Relaxed structures: Zn0.4375Cd0.5625Se/Zn0.25Mg0.75Se on Zn0.375Cd0.625Se(001)

Each layer is strained to the substrate's lattice, and an alloy is one quasirandom cell.

Bulk Zn0.25Mg0.75Se, strained in its (001) plane (12 Mg, 16 Se and 4 Zn atoms), relaxed in r2SCAN+rVV10:
32
Lattice="8.4004 0 0 0 8.4004 0 0 0 11.511" pbc="T T T"
Zn 0.047 0.005 0.731
Mg 4.171 0.02 0.744
Mg 0.036 4.183 0.746
Mg 4.165 4.187 0.745
Se 6.37 0.008 2.084
Se 6.301 4.195 2.137
Se 2.041 0.001 2.213
Se 2.099 4.205 2.267
Zn 2.079 2.09 3.581
Mg 6.308 2.092 3.562
Zn 2.08 6.317 3.594
Mg 6.307 6.311 3.567
Se 4.139 2.093 4.95
Se 0.051 2.101 4.974
Se 0.056 6.302 5.003
Se 4.135 6.309 4.98
Mg 4.169 0.02 6.448
Mg 4.168 4.181 6.449
Mg 0.034 0.02 6.453
Mg 0.036 4.182 6.455
Se 6.301 0.006 7.88
Se 6.306 4.203 7.897
Se 2.103 0.053 7.965
Se 2.097 4.134 7.984
Zn 2.089 2.078 9.373
Mg 6.307 2.094 9.375
Mg 2.097 6.305 9.381
Mg 6.305 6.317 9.376
Se 0.071 2.035 10.812
Se 4.132 2.102 10.763
Se 4.196 6.303 10.823
Se 0.01 6.352 10.863

A superlattice of the two layers (14 Cd, 17 Mg, 48 Se and 17 Zn atoms), relaxed in r2SCAN:
96
Lattice="8.4004 0 0 0 8.4004 0 0 0 34.8413" pbc="T T T"
Zn 0.058 0.021 0.636
Cd 4.151 0.015 0.637
Zn 0.056 4.176 0.655
Cd 4.145 4.182 0.654
Se 6.415 0.001 1.995
Se 6.418 4.204 2.033
Se 1.992 0.095 2.145
Se 1.979 4.097 2.187
Zn 2.036 2.074 3.602
Cd 6.356 2.084 3.614
Cd 2.045 6.314 3.637
Cd 6.373 6.322 3.613
Se 4.079 2.095 4.979
Se 0.121 1.987 5.143
Se 4.216 6.299 5.129
Se 0.001 6.425 5.295
Cd 0.039 4.16 6.641
Cd 4.162 0.047 6.664
Zn 0.051 0.054 6.677
Cd 4.147 4.147 6.653
Se 6.423 0.126 8.068
Se 1.987 0.003 8.199
Se 6.308 4.088 8.168
Se 2.08 4.203 8.296
Zn 2.05 2.079 9.567
Zn 6.376 2.08 9.555
Zn 2.039 6.325 9.58
Cd 6.381 6.334 9.567
Se 4.213 2.076 10.77
Se 4.093 6.313 10.902
Se 0.011 2.097 10.993
Se 0.128 6.303 11.13
Zn 0.047 0.048 12.406
Cd 4.164 0.045 12.429
Cd 4.162 4.146 12.401
Zn 0.045 4.151 12.409
Se 6.423 0.008 13.789
Se 6.418 4.192 13.796
Se 1.986 0.126 13.914
Se 1.986 4.06 13.922
Cd 2.052 6.301 15.337
Zn 2.036 2.08 15.401
Cd 6.35 2.091 15.405
Cd 6.369 6.309 15.374
Se 4.077 2.101 16.789
Se 0.113 2.041 16.942
Se 4.194 6.299 16.873
Se 0.027 6.354 17.024
Mg 4.16 0.019 18.29
Mg 4.151 4.182 18.295
Zn 0.049 0.013 18.363
Mg 0.037 4.18 18.369
Se 6.34 0.016 19.664
Se 6.275 4.191 19.713
Se 2.061 0.004 19.809
Se 2.113 4.203 19.855
Mg 6.3 2.092 21.149
Mg 6.3 6.314 21.139
Zn 2.083 2.092 21.176
Zn 2.084 6.316 21.184
Se 4.141 2.096 22.546
Se 0.044 2.104 22.56
Se 0.047 6.301 22.576
Se 4.139 6.306 22.564
Mg 0.032 0.014 24.03
Mg 4.161 0.014 24.024
Mg 0.031 4.189 24.04
Mg 4.158 4.188 24.033
Se 6.293 0 25.441
Se 2.1 0.053 25.533
Se 6.297 4.201 25.466
Se 2.091 4.14 25.559
Zn 2.091 2.079 26.945
Mg 6.295 2.086 26.926
Mg 2.099 6.312 26.946
Mg 6.298 6.316 26.929
Se 4.135 2.099 28.342
Se 0.055 2.038 28.353
Se 4.196 6.301 28.389
Se 0.001 6.357 28.394
Zn 0.03 0.005 29.777
Mg 4.166 0.009 29.831
Mg 0.025 4.191 29.775
Mg 4.161 4.191 29.832
Se 6.38 0.003 31.159
Se 6.322 4.201 31.203
Se 2.059 4.206 31.309
Se 2.005 8.398 31.264
Zn 2.024 2.092 32.62
Mg 6.364 2.093 32.622
Zn 2.028 6.313 32.643
Mg 6.373 6.31 32.645
Se 4.134 2.098 33.879
Se 4.133 6.3 33.914
Se 0.064 2.104 34.118
Se 0.082 6.297 34.158
